Relaxed surfaces of VMgO2 (I41/amd)

Miller indices refer to the conventional cell with roughly a = 4.2 Å, c = 8.4 Å. A slab's termination, or an adsorbate's site, needn't be the most stable one. Unless it was free, the lattice is the bulk crystal's, which may come from another functional.

A (100) slab (10 Mg, 20 O and 10 V atoms), relaxed in r2SCAN:
40
Lattice="4.2735 0 0 0 8.4264 0 0 0 23.107" pbc="T T F"
O 2.137 4.254 7.25
V 0 0.017 7.316
V 2.137 2.088 7.315
O 0 2.183 7.328
Mg 0 4.224 7.336
O 0 6.278 7.251
Mg 2.137 6.308 7.336
O 2.137 8.349 7.331
O 0 0.057 9.413
Mg 0 2.115 9.421
O 2.137 2.051 9.412
O 0 4.17 9.439
V 2.137 4.21 9.403
V 0 6.324 9.403
O 2.137 6.364 9.44
Mg 2.137 8.419 9.422
V 0 0.002 11.554
V 2.137 2.105 11.554
O 0 2.161 11.554
Mg 0 4.221 11.554
O 2.137 4.262 11.554
O 0 6.272 11.554
Mg 2.137 6.313 11.554
O 2.137 8.373 11.554
O 0 0.057 13.694
Mg 0 2.115 13.686
O 2.137 2.051 13.695
O 0 4.17 13.668
V 2.137 4.21 13.704
V 0 6.324 13.704
O 2.137 6.364 13.667
Mg 2.137 8.419 13.685
V 0 0.017 15.791
V 2.137 2.088 15.792
O 0 2.183 15.779
Mg 0 4.224 15.771
Mg 2.137 6.308 15.771
O 2.137 8.349 15.776
O 2.137 4.254 15.857
O 0 6.278 15.857

A (001) slab (6 Mg, 12 O and 6 V atoms), relaxed in r2SCAN:
24
Lattice="4.2735 0 0 0 4.2735 0 0 0 25.2027" pbc="T T F"
O 0 2.137 7.25
Mg 2.137 2.137 7.339
V 0 0 7.43
O 2.137 0 7.362
Mg 2.137 0 9.435
V 0 2.137 9.422
O 2.137 2.137 9.39
O 0 0 9.511
O 2.137 0 11.491
V 2.137 2.137 11.549
Mg 0 0 11.554
O 0 2.137 11.597
O 0 0 13.606
Mg 0 2.137 13.648
V 2.137 0 13.654
O 2.137 2.137 13.712
O 0 2.137 15.691
V 0 0 15.781
O 2.137 0 15.812
Mg 2.137 2.137 15.768
V 0 2.137 17.772
O 2.137 2.137 17.84
Mg 2.137 0 17.864
O 0 0 17.953
